Relaxed structures from a DFT study of SiCl2F2 adsorbed on Si-terminated C54-TiSi2(111)

They can include metastable forms and reference structures, such as a clean host or a free molecule. Learned potentials proposed many of the starting structures, and made any amorphous part.

A slab (Cl2F2Si49Ti24), relaxed in rev-vdW-DF2 with the first 30 atoms held:
77
Lattice="11.8869 0 0 -3.2621 11.4608 0 0 0 25" pbc="T T F"
Si 0.07 2.651 6
Si 6.014 2.651 6
Si 2.945 6.471 6
Si 8.889 6.471 6
Si -0.123 10.292 6
Si 5.82 10.292 6
Si 3.042 1.896 6.934
Si 8.986 1.896 6.934
Si -0.026 5.716 6.934
Si 5.917 5.716 6.934
Si 2.849 9.536 6.934
Si 8.792 9.536 6.934
Ti 5.072 0.384 7.256
Ti 11.016 0.384 7.256
Ti 2.004 4.204 7.256
Ti 7.947 4.204 7.256
Ti -1.065 8.024 7.256
Ti 4.879 8.024 7.256
Ti -0.968 3.448 8.19
Ti 4.975 3.448 8.19
Ti 1.907 7.269 8.19
Ti 7.85 7.269 8.19
Ti -1.162 11.089 8.19
Ti 4.782 11.089 8.19
Si 1.062 1.936 8.512
Si 7.005 1.936 8.512
Si 3.937 5.757 8.512
Si 9.88 5.757 8.512
Si 0.868 9.577 8.512
Si 6.812 9.577 8.512
Si 3.997 1.21 9.458
Si 9.94 1.212 9.458
Si 0.929 5.031 9.458
Si 6.872 5.032 9.458
Si -2.14 8.851 9.458
Si 3.804 8.851 9.458
Si 2.92 3.453 9.735
Si 8.862 3.453 9.733
Si -0.149 7.273 9.735
Si 5.795 7.274 9.735
Si 2.727 11.092 9.735
Si 8.67 11.093 9.736
Si -0.048 2.704 10.538
Si 5.894 2.703 10.536
Si 2.826 6.523 10.539
Si 8.769 6.524 10.539
Si -0.243 10.343 10.539
Si 5.7 10.343 10.537
Ti 1.992 1.184 11.129
Ti 7.935 1.184 11.127
Ti -1.076 5.005 11.128
Ti 4.867 5.004 11.128
Ti 1.799 8.825 11.127
Ti 7.742 8.825 11.128
Ti 4.925 0.45 11.899
Ti 10.869 0.45 11.9
Ti 1.857 4.271 11.899
Ti 7.8 4.27 11.899
Ti -1.212 8.09 11.9
Ti 4.731 8.09 11.9
Si 9.755 2.753 12.249
Si 3.805 2.751 12.263
Si 0.739 6.572 12.262
Si 6.683 6.572 12.262
Si -2.329 10.392 12.261
Si 3.613 10.393 12.262
Si 0.201 2.609 12.897
Si 6.14 2.608 12.895
Si 3.074 6.428 12.898
Si 9.019 6.424 12.899
Si 0.006 10.249 12.899
Si 5.949 10.244 12.894
F 10.55 0.948 15.848
F 9.321 3.193 15.76
Cl 7.601 0.797 15.935
Si 9.314 1.754 16.424
Cl 9.525 1.947 18.424

A slab (Cl2F2Si49Ti24), relaxed in rev-vdW-DF2 with the first 30 atoms held:
77
Lattice="11.8869 0 0 -3.2621 11.4608 0 0 0 25" pbc="T T F"
Si 0.07 2.651 6
Si 6.014 2.651 6
Si 2.945 6.471 6
Si 8.889 6.471 6
Si -0.123 10.292 6
Si 5.82 10.292 6
Si 3.042 1.896 6.934
Si 8.986 1.896 6.934
Si -0.026 5.716 6.934
Si 5.917 5.716 6.934
Si 2.849 9.536 6.934
Si 8.792 9.536 6.934
Ti 5.072 0.384 7.256
Ti 11.016 0.384 7.256
Ti 2.004 4.204 7.256
Ti 7.947 4.204 7.256
Ti -1.065 8.024 7.256
Ti 4.879 8.024 7.256
Ti -0.968 3.448 8.19
Ti 4.975 3.448 8.19
Ti 1.907 7.269 8.19
Ti 7.85 7.269 8.19
Ti -1.162 11.089 8.19
Ti 4.782 11.089 8.19
Si 1.062 1.936 8.512
Si 7.005 1.936 8.512
Si 3.937 5.757 8.512
Si 9.88 5.757 8.512
Si 0.868 9.577 8.512
Si 6.812 9.577 8.512
Si 3.998 1.211 9.459
Si 9.941 1.211 9.457
Si 0.929 5.031 9.458
Si 6.872 5.032 9.459
Si -2.139 8.851 9.459
Si 3.804 8.851 9.459
Si 2.92 3.453 9.736
Si 8.864 3.452 9.734
Si -0.148 7.273 9.736
Si 5.795 7.273 9.737
Si 2.727 11.093 9.735
Si 8.67 11.093 9.735
Si -0.05 2.703 10.538
Si 5.894 2.703 10.536
Si 2.825 6.522 10.539
Si 8.768 6.523 10.536
Si -0.242 10.343 10.539
Si 5.701 10.343 10.539
Ti 1.992 1.184 11.127
Ti 7.935 1.184 11.126
Ti -1.077 5.005 11.125
Ti 4.867 5.004 11.13
Ti 1.799 8.824 11.128
Ti 7.742 8.825 11.128
Ti 4.925 0.45 11.9
Ti 10.869 0.45 11.899
Ti 1.855 4.27 11.899
Ti 7.799 4.272 11.897
Ti -1.212 8.092 11.899
Ti 4.73 8.091 11.901
Si 3.805 2.752 12.264
Si 9.75 2.753 12.253
Si 0.736 6.571 12.266
Si 6.679 6.572 12.267
Si -2.331 10.392 12.263
Si 3.613 10.393 12.264
Si 0.198 2.606 12.897
Si 6.14 2.608 12.893
Si 3.072 6.427 12.899
Si 9.014 6.434 12.894
Si 0.004 10.248 12.899
Si 5.949 10.249 12.899
F 7.702 4.458 15.829
Cl 8.889 1.753 15.874
Cl -1.239 4.608 15.939
Si 8.928 3.685 16.469
F 8.766 3.75 18.041

A slab (Cl2F2Si49Ti24), relaxed in rev-vdW-DF2 with the first 30 atoms held:
77
Lattice="11.8869 0 0 -3.2621 11.4608 0 0 0 25" pbc="T T F"
Si 0.07 2.651 6
Si 6.014 2.651 6
Si 2.945 6.471 6
Si 8.889 6.471 6
Si -0.123 10.292 6
Si 5.82 10.292 6
Si 3.042 1.896 6.934
Si 8.986 1.896 6.934
Si -0.026 5.716 6.934
Si 5.917 5.716 6.934
Si 2.849 9.536 6.934
Si 8.792 9.536 6.934
Ti 5.072 0.384 7.256
Ti 11.016 0.384 7.256
Ti 2.004 4.204 7.256
Ti 7.947 4.204 7.256
Ti -1.065 8.024 7.256
Ti 4.879 8.024 7.256
Ti -0.968 3.448 8.19
Ti 4.975 3.448 8.19
Ti 1.907 7.269 8.19
Ti 7.85 7.269 8.19
Ti -1.162 11.089 8.19
Ti 4.782 11.089 8.19
Si 1.062 1.936 8.512
Si 7.005 1.936 8.512
Si 3.937 5.757 8.512
Si 9.88 5.757 8.512
Si 0.868 9.577 8.512
Si 6.812 9.577 8.512
Si 3.997 1.212 9.458
Si 9.941 1.211 9.458
Si 0.928 5.032 9.458
Si 6.873 5.031 9.458
Si -2.14 8.852 9.458
Si 3.804 8.851 9.459
Si 2.918 3.453 9.731
Si 8.864 3.453 9.735
Si -0.148 7.274 9.736
Si 5.795 7.273 9.735
Si 2.727 11.093 9.736
Si 8.67 11.093 9.736
Si -0.05 2.703 10.538
Si 5.896 2.704 10.538
Si 2.825 6.523 10.538
Si 8.77 6.523 10.539
Si -0.243 10.343 10.537
Si 5.701 10.343 10.539
Ti 1.992 1.184 11.128
Ti 7.936 1.184 11.129
Ti -1.076 5.005 11.128
Ti 4.867 5.005 11.127
Ti 1.799 8.825 11.13
Ti 7.742 8.825 11.128
Ti 4.926 0.449 11.9
Ti 10.868 0.45 11.899
Ti 1.856 4.27 11.898
Ti 7.801 4.271 11.9
Ti -1.213 8.09 11.9
Ti 4.732 8.091 11.9
Si 3.814 2.753 12.241
Si 9.751 2.752 12.263
Si 0.737 6.571 12.264
Si 6.682 6.572 12.263
Si -2.33 10.393 12.263
Si 3.615 10.392 12.262
Si 0.2 2.604 12.897
Si 6.146 2.607 12.898
Si 3.073 6.429 12.896
Si 9.017 6.427 12.898
Si 0.005 10.246 12.895
Si 5.949 10.248 12.899
F 2.055 1.109 15.581
F 4.596 0.938 15.858
Cl 3.471 3.666 16.008
Si 3.299 1.685 16.375
Cl 3.058 1.304 18.345

A slab (Cl2F2Si49Ti24), relaxed in rev-vdW-DF2 with the first 30 atoms held:
77
Lattice="11.8869 0 0 -3.2621 11.4608 0 0 0 25" pbc="T T F"
Si 0.07 2.651 6
Si 6.014 2.651 6
Si 2.945 6.471 6
Si 8.889 6.471 6
Si -0.123 10.292 6
Si 5.82 10.292 6
Si 3.042 1.896 6.934
Si 8.986 1.896 6.934
Si -0.026 5.716 6.934
Si 5.917 5.716 6.934
Si 2.849 9.536 6.934
Si 8.792 9.536 6.934
Ti 5.072 0.384 7.256
Ti 11.016 0.384 7.256
Ti 2.004 4.204 7.256
Ti 7.947 4.204 7.256
Ti -1.065 8.024 7.256
Ti 4.879 8.024 7.256
Ti -0.968 3.448 8.19
Ti 4.975 3.448 8.19
Ti 1.907 7.269 8.19
Ti 7.85 7.269 8.19
Ti -1.162 11.089 8.19
Ti 4.782 11.089 8.19
Si 1.062 1.936 8.512
Si 7.005 1.936 8.512
Si 3.937 5.757 8.512
Si 9.88 5.757 8.512
Si 0.868 9.577 8.512
Si 6.812 9.577 8.512
Si 3.997 1.211 9.457
Si 9.941 1.211 9.459
Si 0.929 5.032 9.459
Si 6.872 5.031 9.458
Si -2.14 8.851 9.459
Si 3.804 8.851 9.459
Si 2.921 3.452 9.735
Si 8.863 3.453 9.736
Si -0.148 7.273 9.737
Si 5.795 7.273 9.736
Si 2.727 11.093 9.735
Si 8.67 11.093 9.735
Si -0.05 2.703 10.536
Si 5.894 2.703 10.537
Si 2.825 6.523 10.536
Si 8.769 6.522 10.539
Si -0.243 10.343 10.539
Si 5.701 10.343 10.539
Ti 1.991 1.184 11.126
Ti 7.935 1.184 11.127
Ti -1.076 5.004 11.13
Ti 4.867 5.005 11.125
Ti 1.799 8.825 11.128
Ti 7.742 8.824 11.128
Ti 10.868 0.45 11.9
Ti 4.925 0.45 11.899
Ti 1.856 4.272 11.897
Ti 7.798 4.27 11.899
Ti -1.214 8.091 11.901
Ti 4.732 8.092 11.899
Si 3.807 2.753 12.254
Si 9.748 2.752 12.264
Si 0.736 6.572 12.267
Si 6.68 6.571 12.266
Si -2.33 10.393 12.264
Si 3.613 10.392 12.263
Si 0.197 2.608 12.893
Si 6.142 2.606 12.897
Si 3.071 6.433 12.895
Si 9.016 6.427 12.899
Si 0.006 10.249 12.899
Si 5.948 10.249 12.899
F 1.758 4.459 15.829
Cl 2.912 1.74 15.871
Cl 4.706 4.573 15.949
Si 2.973 3.669 16.471
F 2.806 3.732 18.043

A slab (Cl2F2Si49Ti24), relaxed in rev-vdW-DF2 with the first 30 atoms held:
77
Lattice="11.8869 0 0 -3.2621 11.4608 0 0 0 25" pbc="T T F"
Si 0.07 2.651 6
Si 6.014 2.651 6
Si 2.945 6.471 6
Si 8.889 6.471 6
Si -0.123 10.292 6
Si 5.82 10.292 6
Si 3.042 1.896 6.934
Si 8.986 1.896 6.934
Si -0.026 5.716 6.934
Si 5.917 5.716 6.934
Si 2.849 9.536 6.934
Si 8.792 9.536 6.934
Ti 5.072 0.384 7.256
Ti 11.016 0.384 7.256
Ti 2.004 4.204 7.256
Ti 7.947 4.204 7.256
Ti -1.065 8.024 7.256
Ti 4.879 8.024 7.256
Ti -0.968 3.448 8.19
Ti 4.975 3.448 8.19
Ti 1.907 7.269 8.19
Ti 7.85 7.269 8.19
Ti -1.162 11.089 8.19
Ti 4.782 11.089 8.19
Si 1.062 1.936 8.512
Si 7.005 1.936 8.512
Si 3.937 5.757 8.512
Si 9.88 5.757 8.512
Si 0.868 9.577 8.512
Si 6.812 9.577 8.512
Si 3.997 1.211 9.458
Si 9.941 1.211 9.459
Si 0.929 5.031 9.458
Si 6.872 5.032 9.458
Si -2.139 8.852 9.458
Si 3.803 8.852 9.458
Si 2.92 3.453 9.736
Si 8.864 3.453 9.736
Si -0.148 7.273 9.735
Si 5.793 7.273 9.731
Si 2.727 11.094 9.736
Si 8.67 11.093 9.735
Si -0.049 2.702 10.539
Si 5.894 2.703 10.537
Si 2.825 6.523 10.538
Si 8.771 6.524 10.538
Si -0.242 10.343 10.539
Si 5.7 10.343 10.538
Ti 1.993 1.184 11.128
Ti 7.936 1.184 11.13
Ti -1.076 5.005 11.129
Ti 4.867 5.004 11.128
Ti 1.798 8.825 11.127
Ti 7.742 8.825 11.127
Ti 4.924 0.45 11.9
Ti 10.869 0.45 11.9
Ti 1.856 4.27 11.899
Ti 7.801 4.27 11.9
Ti -1.211 8.091 11.899
Ti 4.731 8.09 11.898
Si 6.689 6.574 12.242
Si 3.807 2.752 12.263
Si 9.752 2.751 12.262
Si 0.739 6.572 12.263
Si -2.33 10.392 12.263
Si 3.613 10.391 12.263
Si 0.199 2.607 12.899
Si 6.142 2.605 12.895
Si 3.075 6.424 12.897
Si 9.021 6.427 12.898
Si 0.006 10.247 12.898
Si 5.949 10.248 12.896
F 4.924 4.945 15.573
F 7.461 4.712 15.844
Cl 6.403 7.464 16.022
Si 6.183 5.485 16.371
Cl 5.937 5.09 18.337
